Relaxed structures from a DFT study of the Ga vacancy at the Ga core of the 90° Shockley partial in GaAs (F-43m)

They can include metastable forms and reference structures, such as a clean host or a free molecule. Learned potentials proposed many of the starting structures, and made any amorphous part.

The defect in the dipole's cell (As288Ga287, charge -3), relaxed in r2SCAN:
575
Lattice="19.6274 -19.6999 0.0151 21.968 19.6999 -0.0305 0 0 16.0337" pbc="T T T"
As 15.682 -13.527 0.01
Ga 18.007 -12.707 0.01
As 10.981 -10.243 0.021
As 17.974 -10.247 0.007
Ga 20.297 -9.433 0.005
As 20.328 -6.975 0.006
As 27.205 -7 -0.001
Ga 22.647 -6.154 0.002
Ga 29.509 -6.21 0.017
Ga 8.597 -6.1 0.016
Ga 15.707 -6.12 0
As 22.765 -3.693 0.002
As 29.556 -3.75 0.011
As 8.511 -3.648 0.014
Ga 3.811 -2.862 0.013
Ga 18.188 -2.852 0.002
Ga 25.084 -2.865 -0.006
As 18.518 -0.413 -0.002
Ga 1.115 0.415 0.02
Ga 7.946 0.415 0.048
As 35.445 2.83 0.004
As 21.123 2.873 -0.005
Ga 16.5 3.7 0.031
Ga 23.451 3.703 -0.005
Ga 37.757 3.714 -0.012
As 30.599 6.11 0.029
As 16.683 6.157 -0.009
As 23.571 6.16 -0.002
Ga 18.957 6.97 -0.002
Ga 25.898 6.975 0.003
Ga 32.937 6.968 0
As 12.139 9.386 -0.016
As 19.012 9.426 0.002
As 25.941 9.438 -0.001
Ga 14.424 10.195 0.016
Ga 21.302 10.256 -0.005
Ga 28.266 10.268 0.01
As 21.275 12.716 -0.009
As 28.246 12.731 -0.007
Ga 16.681 13.463 -0.01
Ga 23.576 13.544 -0.012
As 23.472 16 -0.022
Ga 18.845 16.801 -0.02
As 3.456 -0.413 0.071
Ga 30.583 3.623 0.082
As 14.402 12.64 0.066
Ga 31.863 -3.014 0.203
Ga 13.942 0.776 0.277
As 32.415 -0.627 0.7
Ga 11.689 0.638 1.292
As 34.714 -0.604 1.759
Ga 12.184 -6.031 1.943
As 12.247 -3.556 1.851
Ga 24.32 0.425 1.936
As 10.995 2.952 1.867
Ga 6.53 3.745 1.932
Ga 13.286 3.777 1.882
Ga 8.743 6.981 1.91
As 16.983 -16.813 2.012
Ga 19.292 -15.985 2.013
As 19.177 -13.532 2.011
As 26.068 -13.512 1.979
Ga 14.473 -12.736 2.016
Ga 21.488 -12.719 2.005
As 14.469 -10.255 2.009
As 21.447 -10.262 2.005
As 28.318 -10.277 1.981
Ga 30.629 -9.524 1.989
Ga 9.816 -9.376 2.029
Ga 16.807 -9.425 2.014
Ga 23.754 -9.44 2.002
As 30.607 -7.089 2.007
As 16.843 -6.958 2.018
As 23.774 -6.985 2.005
As 9.831 -6.887 2.015
Ga 26.081 -6.18 1.999
Ga 19.182 -6.146 2.012
As 5.028 -3.664 2.025
As 19.307 -3.688 2.016
As 26.168 -3.72 1.999
Ga 35.104 -3.023 2.007
Ga 21.643 -2.855 2.003
Ga 28.471 -2.932 2.013
Ga 14.691 -2.779 1.974
As 28.785 -0.471 1.951
As 21.967 -0.407 1.986
Ga 17.494 0.419 2.041
Ga 39.275 0.432 1.973
As 4.26 2.874 1.989
As 17.702 2.87 2.003
As 24.63 2.874 1.988
Ga 34.154 3.578 2.009
Ga 19.996 3.691 2.007
Ga 27 3.67 1.999
As 20.114 6.15 2
As 27.083 6.141 2.001
As 34.101 6.081 1.995
As 13.262 6.218 1.976
Ga 15.559 6.958 1.991
Ga 22.417 6.98 2.004
Ga 29.43 6.95 2.04
As 15.574 9.407 2.021
As 22.464 9.442 2.001
As 29.461 9.438 2.014
Ga 17.856 10.229 2.005
Ga 24.776 10.271 2.002
As 17.826 12.684 2.006
As 24.758 12.734 1.996
Ga 20.108 13.52 1.996
Ga 27.077 13.576 2
As 20.001 15.977 1.984
Ga 22.281 16.817 1.98
As 21.959 19.274 1.983
Ga 32.89 -6.305 2.109
Ga 7.353 -2.779 2.058
As 15.203 -0.377 2.052
Ga 4.664 0.424 2.057
As 31.706 2.774 2.133
As 32.855 -3.871 2.226
As 7.045 -0.329 2.19
Ga 31.036 0.393 2.439
As 11.764 -0.347 3.632
Ga 11.21 -2.727 3.915
As 38.085 -0.427 3.919
Ga 27.645 0.403 3.911
Ga 35.704 0.418 3.88
Ga 9.885 3.793 3.886
As 9.857 6.228 3.934
As 20.448 -16.822 4.014
Ga 22.748 -16 4.011
As 15.68 -13.538 4.015
As 22.631 -13.547 4.009
Ga 18.006 -12.715 4.013
Ga 24.931 -12.732 3.997
As 10.982 -10.254 4.026
As 17.976 -10.257 4.012
As 24.875 -10.282 4.004
Ga 27.177 -9.492 3.989
Ga 13.307 -9.376 4.006
Ga 20.299 -9.441 4.01
As 27.164 -7.053 4.003
As 20.332 -6.983 4.01
As 13.327 -6.891 3.984
Ga 29.473 -6.337 4.009
Ga 22.646 -6.155 4.007
Ga 15.686 -6.096 4.021
Ga 8.676 -5.986 4.026
As 29.463 -3.918 4.001
As 36.233 -3.768 4.03
As 22.761 -3.699 4.004
As 15.781 -3.634 4.027
As 8.706 -3.483 4.029
Ga 3.785 -2.874 4.016
Ga 25.075 -2.877 4
Ga 18.164 -2.843 4.021
As 3.448 -0.419 4.009
As 25.345 -0.422 3.977
Ga 1.132 0.421 3.992
Ga 20.867 0.421 4.028
As 28.144 2.83 4.026
As 14.278 2.879 3.953
As 21.15 2.872 4.006
As 35.416 2.863 3.999
As 7.588 3.001 3.977
Ga 16.574 3.668 4.007
Ga 23.477 3.7 4
Ga 37.754 3.703 3.979
As 16.671 6.13 4.008
As 23.589 6.164 4.002
Ga 18.964 6.948 4.006
Ga 12.158 6.995 3.978
Ga 25.916 6.989 4.003
Ga 32.938 6.954 4.008
As 12.13 9.431 4.006
As 19.003 9.407 4.007
As 25.965 9.46 4.001
Ga 14.438 10.181 4.032
Ga 21.296 10.244 4.006
Ga 28.296 10.308 4.01
As 21.266 12.704 4
As 28.306 12.792 3.999
Ga 16.682 13.478 4.017
Ga 23.566 13.532 3.996
As 23.454 15.988 3.986
Ga 18.848 16.818 3.981
As 18.524 -0.405 4.08
Ga 14.066 0.413 4.05
Ga 30.565 3.613 4.128
As 30.594 6.102 4.071
As 14.419 12.617 4.075
Ga 31.676 -3.042 4.229
Ga 8.087 0.613 4.28
As 31.164 -0.639 4.749
Ga 10.323 0.604 5.329
As 28.858 -0.616 5.77
As 34.782 -0.475 5.928
Ga 39.256 0.42 5.931
As 10.941 2.93 5.892
As 16.962 -16.822 6.016
Ga 19.278 -15.997 6.018
As 19.168 -13.541 6.02
As 26.055 -13.508 6.021
Ga 14.51 -12.696 6.019
Ga 21.482 -12.728 6.017
As 21.439 -10.27 6.017
As 28.315 -10.268 6
As 14.487 -10.229 6.006
Ga 23.745 -9.45 6.007
Ga 30.621 -9.498 6.03
Ga 9.816 -9.381 6.03
Ga 16.822 -9.417 6.015
As 30.604 -7.061 6.038
As 16.858 -6.96 6.011
As 23.761 -6.998 6.012
As 9.829 -6.893 6.029
Ga 26.068 -6.21 6.01
Ga 19.193 -6.149 6.015
Ga 12.18 -6.039 6.01
As 26.131 -3.76 6.011
As 5 -3.695 6.013
As 19.318 -3.696 6.013
As 12.235 -3.557 6.008
Ga 28.427 -3.021 5.984
Ga 21.653 -2.863 6.012
Ga 35.076 -2.942 6.017
Ga 7.31 -2.803 6.01
As 21.984 -0.416 6.024
Ga 4.476 0.413 6.049
Ga 24.299 0.437 6.002
As 4.242 2.876 6.008
As 17.692 2.865 6.023
As 24.615 2.884 6.014
Ga 6.515 3.749 6.009
Ga 13.242 3.703 5.976
Ga 20.004 3.68 6.011
Ga 26.969 3.7 6.005
Ga 34.233 3.696 6.038
As 20.114 6.143 6.013
As 13.252 6.157 5.991
As 27.072 6.163 6.015
As 34.154 6.159 6.012
Ga 15.551 6.938 6.02
Ga 8.729 6.989 5.958
Ga 22.421 6.97 6.007
Ga 29.415 6.978 6.048
As 15.568 9.389 6.039
As 22.462 9.431 6.008
As 29.455 9.456 6.022
Ga 17.858 10.21 6.013
Ga 24.774 10.257 6.006
As 17.833 12.662 6.01
As 24.747 12.717 6
Ga 20.109 13.525 6.003
Ga 27.063 13.552 5.996
As 20.003 15.986 5.99
Ga 22.285 16.826 5.989
As 21.979 19.288 5.965
Ga 32.898 -6.296 6.09
Ga 14.651 -2.767 6.059
As 6.756 -0.396 6.085
Ga 17.323 0.421 6.078
As 31.906 2.827 6.147
As 32.865 -3.858 6.165
As 14.932 -0.324 6.204
Ga 32.548 0.441 6.446
As 10.205 -0.378 7.64
Ga 10.821 -2.759 7.917
As 25.497 -0.422 7.944
Ga 27.886 0.418 7.896
Ga 35.928 0.392 7.888
Ga 9.892 3.762 7.928
As 20.435 -16.824 8.025
Ga 22.733 -16.001 8.025
As 15.683 -13.527 8.027
As 22.634 -13.542 8.022
Ga 18.008 -12.708 8.027
Ga 24.924 -12.688 8.017
As 10.981 -10.244 8.039
As 17.974 -10.248 8.025
As 24.886 -10.242 8.015
Ga 27.197 -9.452 8.009
Ga 13.317 -9.405 8.015
Ga 20.298 -9.436 8.022
As 20.329 -6.977 8.024
As 27.205 -6.999 8.017
As 13.358 -6.936 7.993
Ga 22.647 -6.155 8.02
Ga 29.509 -6.208 8.036
Ga 8.595 -6.104 8.034
Ga 15.708 -6.126 8.019
As 36.224 -3.795 8.004
As 8.506 -3.651 8.032
As 15.831 -3.673 8.021
As 22.765 -3.695 8.02
As 29.558 -3.747 8.027
Ga 3.808 -2.863 8.03
Ga 18.19 -2.86 8.022
Ga 25.084 -2.866 8.011
As 18.527 -0.419 8.03
As 38.225 -0.434 7.968
Ga 1.11 0.416 8.037
Ga 20.843 0.423 8.007
As 35.445 2.831 8.021
As 7.637 2.88 7.993
As 21.126 2.872 8.027
As 28.18 2.86 7.986
As 14.348 3.005 8.022
Ga 16.63 3.735 8.034
Ga 23.456 3.704 8.017
Ga 37.759 3.714 8.004
As 30.599 6.11 8.046
As 9.848 6.199 7.962
As 16.698 6.176 8.034
As 23.573 6.161 8.019
Ga 12.157 6.954 8.016
Ga 18.985 6.977 8.022
Ga 25.9 6.976 8.021
Ga 32.936 6.967 8.017
As 12.133 9.396 8.007
As 19.014 9.43 8.023
As 25.941 9.438 8.017
Ga 14.428 10.189 8.049
Ga 21.307 10.257 8.013
Ga 28.267 10.267 8.027
As 21.275 12.716 8.009
As 28.245 12.73 8.011
Ga 16.681 13.459 8.009
Ga 23.576 13.543 8.005
As 23.47 15.999 7.995
Ga 18.844 16.799 7.997
As 3.447 -0.413 8.089
Ga 7.913 0.4 8.069
Ga 30.582 3.622 8.099
As 14.401 12.635 8.083
Ga 31.866 -3.017 8.223
Ga 13.882 0.626 8.293
As 32.42 -0.627 8.722
Ga 11.639 0.626 9.337
As 34.716 -0.608 9.764
As 12.244 -3.554 9.875
As 10.98 2.944 9.91
As 16.984 -16.813 10.029
Ga 19.293 -15.985 10.032
As 19.176 -13.532 10.028
As 26.063 -13.51 10.003
Ga 14.474 -12.737 10.033
Ga 21.488 -12.719 10.026
As 14.469 -10.256 10.027
As 21.447 -10.263 10.024
As 28.316 -10.275 10.007
Ga 30.628 -9.526 10.03
Ga 9.815 -9.376 10.047
Ga 16.807 -9.426 10.031
Ga 23.754 -9.44 10.025
As 30.606 -7.09 10.023
As 16.843 -6.96 10.037
As 23.774 -6.986 10.023
As 9.83 -6.887 10.034
Ga 26.081 -6.181 10.019
Ga 19.182 -6.148 10.03
Ga 12.182 -6.03 9.96
As 5.022 -3.667 10.041
As 19.306 -3.689 10.038
As 26.167 -3.72 10.016
Ga 35.103 -3.029 10.024
Ga 21.642 -2.856 10.021
Ga 28.47 -2.932 10.028
Ga 14.687 -2.772 10.004
As 28.782 -0.471 9.963
As 21.964 -0.408 10.009
Ga 24.315 0.425 9.954
Ga 39.274 0.432 9.99
As 4.249 2.872 10.013
As 24.628 2.873 10.01
Ga 34.153 3.578 10.026
Ga 6.514 3.747 9.984
Ga 19.975 3.69 10.035
Ga 26.999 3.671 10.017
As 20.11 6.148 10.03
As 27.082 6.142 10.02
As 34.101 6.08 10.012
As 13.254 6.212 10.046
Ga 8.738 6.983 9.987
Ga 22.413 6.979 10.024
As 15.572 9.403 10.049
As 22.462 9.441 10.021
As 29.46 9.438 10.031
Ga 17.854 10.227 10.031
Ga 24.774 10.27 10.02
As 17.825 12.681 10.025
As 24.756 12.732 10.013
Ga 20.107 13.519 10.015
Ga 27.074 13.573 10.018
As 20.001 15.976 10.001
Ga 22.28 16.816 9.998
As 21.959 19.275 10.002
Ga 32.89 -6.309 10.13
Ga 7.345 -2.783 10.08
As 15.187 -0.369 10.106
Ga 4.653 0.423 10.075
Ga 17.477 0.427 10.056
As 17.671 2.878 10.063
Ga 13.265 3.768 10.074
Ga 29.429 6.95 10.057
Ga 15.551 6.953 10.051
As 32.853 -3.874 10.246
As 7.029 -0.334 10.213
As 31.705 2.774 10.15
Ga 31.031 0.394 10.456
As 11.752 -0.342 11.66
Ga 11.2 -2.712 11.933
As 38.079 -0.427 11.934
Ga 27.642 0.404 11.924
Ga 35.695 0.415 11.899
As 20.447 -16.823 12.034
Ga 22.747 -16 12.037
As 15.679 -13.539 12.032
As 22.63 -13.547 12.03
Ga 18.006 -12.716 12.031
Ga 24.931 -12.735 12.026
As 10.981 -10.253 12.043
As 17.976 -10.257 12.03
As 24.877 -10.283 12.024
Ga 27.179 -9.493 12.018
Ga 13.306 -9.374 12.022
Ga 20.298 -9.441 12.028
As 27.164 -7.053 12.022
As 20.331 -6.983 12.028
As 13.326 -6.888 12
Ga 29.473 -6.339 12.028
Ga 22.646 -6.155 12.025
Ga 15.684 -6.091 12.038
Ga 8.672 -5.985 12.043
As 29.461 -3.92 12.015
As 36.232 -3.766 12.048
As 22.761 -3.699 12.022
As 15.777 -3.63 12.05
As 8.702 -3.484 12.046
Ga 3.784 -2.875 12.035
Ga 25.074 -2.877 12.016
Ga 18.157 -2.833 12.037
As 3.449 -0.42 12.032
As 25.343 -0.422 11.993
Ga 1.133 0.421 12.012
Ga 20.851 0.422 12.044
As 28.144 2.831 12.043
As 21.133 2.873 12.03
As 35.415 2.861 12.014
As 7.606 3.001 11.998
Ga 16.413 3.648 12.048
Ga 23.462 3.698 12.017
Ga 37.754 3.702 11.996
Ga 9.93 3.752 12.016
As 9.893 6.206 11.965
As 23.584 6.162 12.021
Ga 18.931 6.939 12.031
Ga 25.911 6.987 12.02
Ga 32.938 6.954 12.025
As 12.131 9.415 12.028
As 18.998 9.401 12.028
As 25.963 9.458 12.019
Ga 21.288 10.241 12.025
Ga 28.293 10.307 12.027
As 21.265 12.702 12.019
As 28.304 12.79 12.016
Ga 16.681 13.478 12.037
Ga 23.564 13.531 12.014
As 23.453 15.987 12.004
Ga 18.847 16.818 11.998
As 18.507 -0.395 12.1
Ga 14.037 0.544 12.073
Ga 30.565 3.615 12.146
As 16.645 6.12 12.058
As 30.593 6.103 12.088
Ga 12.213 6.968 12.135
Ga 14.431 10.179 12.066
As 14.42 12.616 12.093
Ga 31.671 -3.044 12.249
As 14.084 2.987 12.212
Ga 8.101 0.605 12.289
As 31.154 -0.639 12.769
Ga 10.335 0.707 13.352
As 28.854 -0.62 13.781
As 34.775 -0.473 13.949
Ga 39.253 0.421 13.949
As 11.221 2.915 13.869
As 16.961 -16.822 14.033
Ga 19.278 -15.997 14.036
As 19.167 -13.54 14.038
As 26.067 -13.515 14.038
Ga 14.51 -12.694 14.036
Ga 21.481 -12.727 14.035
As 21.439 -10.27 14.034
As 28.324 -10.278 14.017
As 14.487 -10.227 14.023
Ga 23.745 -9.451 14.025
Ga 30.629 -9.498 14.046
Ga 9.816 -9.379 14.047
Ga 16.821 -9.415 14.032
As 16.856 -6.957 14.027
As 23.76 -6.998 14.03
As 9.83 -6.891 14.044
Ga 26.067 -6.209 14.027
Ga 19.191 -6.144 14.031
Ga 12.178 -6.028 14.024
As 26.129 -3.759 14.028
As 5.001 -3.695 14.031
As 19.315 -3.691 14.027
As 12.234 -3.55 14.022
Ga 28.427 -3.026 14.001
Ga 21.65 -2.861 14.028
Ga 35.074 -2.939 14.034
Ga 7.311 -2.801 14.028
As 21.979 -0.414 14.038
Ga 24.295 0.437 14.017
As 4.251 2.875 14.028
As 17.638 2.885 14.044
As 24.61 2.883 14.028
Ga 6.53 3.739 14.027
Ga 19.953 3.674 14.025
Ga 26.966 3.699 14.02
As 13.257 5.858 14.008
As 20.101 6.138 14.03
As 27.071 6.162 14.031
As 34.154 6.159 14.028
Ga 15.421 6.911 14.046
Ga 8.751 6.97 13.975
Ga 22.406 6.966 14.024
As 22.458 9.428 14.025
As 29.454 9.456 14.039
Ga 17.844 10.206 14.031
Ga 24.77 10.255 14.023
As 17.833 12.661 14.028
As 24.746 12.716 14.017
Ga 20.106 13.526 14.02
Ga 27.062 13.552 14.013
As 20.003 15.987 14.007
Ga 22.285 16.827 14.007
As 21.978 19.288 13.983
As 30.604 -7.061 14.055
Ga 32.898 -6.295 14.106
Ga 14.644 -2.73 14.07
As 6.771 -0.396 14.108
Ga 4.492 0.412 14.066
Ga 17.287 0.447 14.092
Ga 34.232 3.695 14.055
Ga 29.414 6.978 14.064
As 15.565 9.374 14.058
As 32.864 -3.858 14.182
As 14.9 -0.293 14.213
As 31.905 2.828 14.163
Ga 32.537 0.44 14.465
As 10.234 -0.365 15.641
As 14.21 3.122 15.797
Ga 9.991 3.724 15.817
Ga 10.823 -2.743 15.928
Ga 27.892 0.417 15.915
Ga 35.923 0.389 15.913
Ga 12.22 6.937 15.899
As 20.437 -16.825 16.042
Ga 22.736 -16.002 16.038
As 22.635 -13.543 16.038
Ga 24.928 -12.692 16.024
As 24.889 -10.244 16.03
Ga 27.2 -9.454 16.015
Ga 13.316 -9.402 16.031
As 13.357 -6.932 16.007
As 36.224 -3.791 16.021
As 15.83 -3.668 16.023
As 25.501 -0.421 15.958
As 38.223 -0.432 15.985
Ga 20.836 0.424 16.021
As 7.696 2.891 15.997
As 28.181 2.859 16.001
As 9.893 6.177 15.96
